Crystal record: Pt4Cu3AgPb8 (P-3m1)

This crystal was modelled from PtAgBi2 (P-3m1; itself a constructed crystal) by replacing 75% of the Ag by Cu in an ordered pattern, then replacing Bi by Pb.

Method
We optimised the atoms and lattice with plane-wave r2SCAN in VASP, keeping the symmetry. For comparison we relaxed it with PBEsol (VASP) and the machine-learned potential MACE-MPA-0.

Computing times, on virtual CPUs of a shared Intel Xeon server
Method | k-points | One run
r2SCAN (VASP) | 6×4×4 | not given
r2SCAN (GPAW) | 6×4×4 | 22 min on 8 CPUs
PBEsol (VASP) | 6×4×4 | not given
MACE-MPA-0 | n/a | under 1 s on 1 CPU
One run is the wall time to compute the 16-atom cell from scratch, at fixed geometry with those k-points, plus any analysis of its bands, orbitals and charges, which differs between methods.

The density of states is a broadened average over interpolated bands, and can be 20% or more from the value at the Fermi level itself.

Structure
data_Pt4Cu3AgPb8
_symmetry_space_group_name_H-M 'P-3m1'
_symmetry_Int_Tables_number 164
_cell_length_a 8.738
_cell_length_b 8.738
_cell_length_c 5.391
_cell_angle_alpha 90
_cell_angle_beta 90
_cell_angle_gamma 120
loop_
_atom_site_label
_atom_site_fract_x
_atom_site_fract_y
_atom_site_fract_z
Cu1 0 0.5 0.5
Ag1 0 0 0.5
Pt1 0 0.5 0
Pt2 0 0 0
Pb1 0.1706 0.3413 0.2411
Pb2 0.6667 0.3333 0.2557

Properties
Property | Method and value
Formation energy (eV/atom) | r2SCAN gives −0.105, PBEsol gives −0.044, MACE-MPA-0 gives −0.080
Volume per atom (Å³) | r2SCAN gives 22.28, PBEsol gives 21.73, MACE-MPA-0 gives 23.24
Bulk modulus (GPa) | MACE-MPA-0 gives 56
Density of states within 0.4 eV of E_F (states/eV per atom) | r2SCAN gives 0.46, PBEsol gives 0.48

It has no band gap in r2SCAN.

Stability
At 0 K, MACE-MPA-0 finds no imaginary vibration in a supercell of 32 atoms.